Relaxed crystal structures

RbPaO3 (Pm-3m), relaxed in r2SCAN+rVV10:
{"group": "Pm-3m", "cell": {"a": 4.369}, "sites": [["Rb", "1a", 0, 0, 0], ["Pa", "1b", 0.5, 0.5, 0.5], ["O", "3c", 0, 0.5, 0.5]]}

RbPaO3 (Fd-3m), relaxed in r2SCAN+rVV10:
{"group": "Fd-3m", "origin": 2, "cell": {"a": 11.508}, "sites": [["Rb", "16d", 0.5, 0.5, 0.5], ["Pa", "16c", 0, 0, 0], ["O", "48f", 0.3186, 0.125, 0.125]]}

LiPaO3 (Cmcm), relaxed in r2SCAN+rVV10:
{"group": "Cmcm", "cell": {"a": 3.734, "b": 15.712, "c": 3.87}, "sites": [["Li", "4c", 0, 0.0461, 0.25], ["Pa", "4c", 0, 0.3432, 0.25], ["O", "4c", 0, 0.7567, 0.25], ["O", "4c", 0, 0.9211, 0.25], ["O", "4c", 0, 0.5926, 0.25]]}

LiPaO3 (I41/amd), relaxed in r2SCAN+rVV10:
{"group": "I4_1/amd", "origin": 1, "cell": {"a": 3.801, "c": 31.109}, "sites": [["Li", "8e", 0, 0, 0.3523], ["Pa", "8e", 0, 0, 0.2033], ["O", "4a", 0, 0, 0], ["O", "4b", 0, 0, 0.5], ["O", "8e", 0, 0, 0.0815], ["O", "8e", 0, 0, 0.584]]}

LiPaO3 (Immm), relaxed in r2SCAN+rVV10:
{"group": "Immm", "cell": {"a": 3.883, "b": 10.839, "c": 5.632}, "sites": [["Li", "4i", 0, 0, 0.2061], ["Pa", "4g", 0, 0.3297, 0], ["O", "4j", 0.5, 0, 0.2813], ["O", "8l", 0, 0.1727, 0.2701]]}

LiPaO3 (R-3m), relaxed in r2SCAN+rVV10:
{"group": "R-3m", "cell": {"a": 3.879, "c": 28.32}, "sites": [["Li", "6c", 0, 0, 0.1388], ["Pa", "6c", 0, 0, 0.2777], ["O", "6c", 0, 0, 0.0708], ["O", "6c", 0, 0, 0.2061], ["O", "6c", 0, 0, 0.3592]]}
